Relaxed surfaces of LuOsGe (P-62m)

Miller indices refer to the conventional cell with roughly a = 7.2 Å, c = 3.5 Å. A slab's termination, or an adsorbate's site, needn't be the most stable one. Unless it was free, the lattice is the bulk crystal's, which may come from another functional.

A (11-21) slab with N added as an adsorbate (9 Ge, 9 Lu, 1 N and 9 Os atoms), relaxed in RPBE with the first 14 atoms held:
28
Lattice="8.0221 0 0 -1.4809 7.8842 0 0 0 21.6503" pbc="T T F"
Ge 2.284 2.753 6.215
Os 3.845 4.634 6.739
Ge 6.307 4.398 6.88
Ge 3.158 7.01 6.88
Lu 6.12 7.376 6.974
Os 2.466 0.439 7.197
Os -0.024 2.505 7.197
Lu 4.919 1.947 7.399
Lu 1.005 5.194 7.399
Ge 0.843 1.017 8.941
Os 2.472 2.98 8.93
Lu 4.424 5.332 9.441
Os 6.452 0.504 9.586
Os -0.696 6.434 9.586
Lu 3.373 0.06 9.847
Lu -0.564 3.326 9.847
Ge 4.669 2.573 10.275
Ge 1.667 5.064 10.275
Os 0.73 0.88 11.484
Ge 5.688 6.856 11.573
Os 5.474 4.333 12.014
Os 3.248 6.18 12.014
Lu 2.562 3.088 12.247
Lu 5.739 1.212 12.471
Lu 0.132 5.864 12.471
Ge 3.06 0.336 12.747
Ge -0.235 3.069 12.747
N 3.871 4.666 13.04

A (11-21) slab with N added as an adsorbate (9 Ge, 9 Lu, 1 N and 9 Os atoms), relaxed in RPBE with the first 15 atoms held:
28
Lattice="8.0221 0 0 -1.4809 7.8842 0 0 0 21.6503" pbc="T T F"
Ge 3.1 0.599 6.383
Ge 0.017 3.158 6.383
Lu 5.882 1.349 6.65
Lu 0.24 6.029 6.65
Lu 2.895 3.489 6.941
Os 5.752 4.334 7.305
Os 3.198 6.453 7.305
Ge 5.689 6.857 7.457
Os 0.775 0.934 7.634
Ge 4.854 2.628 8.93
Ge 1.687 5.256 8.93
Lu 3.392 0.199 9.18
Lu -0.431 3.37 9.18
Os 6.452 0.504 9.564
Os -0.696 6.434 9.564
Lu 4.477 5.426 9.734
Ge 0.864 1.028 10.102
Os 2.539 3.138 10.199
Ge 6.541 4.832 11.644
Lu 5.211 2.228 11.825
Lu 1.256 5.322 11.82
Ge 3.29 7.298 11.841
Os 2.606 0.732 11.898
Os 0.415 2.471 12.11
Lu 6.124 7.549 12.335
Os 4.14 5.012 12.417
Ge 2.698 3.04 12.939
N 7.039 1.754 13.023

A (11-21) slab with N added as an adsorbate (9 Ge, 9 Lu, 1 N and 9 Os atoms), relaxed in RPBE with the first 15 atoms held:
28
Lattice="8.0221 0 0 -1.4809 7.8842 0 0 0 21.6503" pbc="T T F"
Ge 3.1 0.599 6.383
Ge 0.017 3.158 6.383
Lu 5.882 1.349 6.65
Lu 0.24 6.029 6.65
Lu 2.895 3.489 6.941
Os 5.752 4.334 7.305
Os 3.198 6.453 7.305
Ge 5.689 6.857 7.457
Os 0.775 0.934 7.634
Ge 4.854 2.628 8.93
Ge 1.687 5.256 8.93
Lu 3.392 0.199 9.18
Lu -0.431 3.37 9.18
Os 6.452 0.504 9.564
Os -0.696 6.434 9.564
Lu 4.498 5.422 9.732
Ge 0.848 1.023 10.081
Os 2.529 3.049 10.113
Lu 5.061 2.198 11.781
Ge 6.533 4.637 11.793
Lu 1.226 5.38 11.781
Ge 3.352 7.277 11.793
Os 2.543 0.674 11.86
Os 0.193 2.623 11.86
Lu 6.243 7.525 12.239
Ge 2.481 2.99 12.791
Os 4.133 4.981 12.864
N 4.374 5.272 14.493

A (11-21) slab (9 Ge, 9 Lu and 9 Os atoms), relaxed in RPBE with the first 14 atoms held:
27
Lattice="8.0221 0 0 -1.4809 7.8842 0 0 0 21.6503" pbc="T T F"
Ge 2.284 2.753 6.215
Os 3.845 4.634 6.739
Ge 6.307 4.398 6.88
Ge 3.158 7.01 6.88
Lu 6.12 7.376 6.974
Os 2.466 0.439 7.197
Os -0.024 2.505 7.197
Lu 4.919 1.947 7.399
Lu 1.005 5.194 7.399
Ge 0.843 1.017 8.941
Os 2.472 2.98 8.93
Lu 4.424 5.332 9.441
Os 6.452 0.504 9.586
Os -0.696 6.434 9.586
Lu 3.402 0.041 9.809
Lu -0.588 3.352 9.809
Ge 4.663 2.557 10.264
Ge 1.652 5.055 10.264
Os 0.776 0.935 11.496
Ge 5.679 6.845 11.694
Os 5.722 4.314 11.822
Os 3.183 6.42 11.822
Lu 2.929 3.531 12.349
Lu 5.896 1.35 12.453
Lu 0.239 6.044 12.453
Ge 3.117 0.615 12.626
Ge 0.029 3.177 12.626
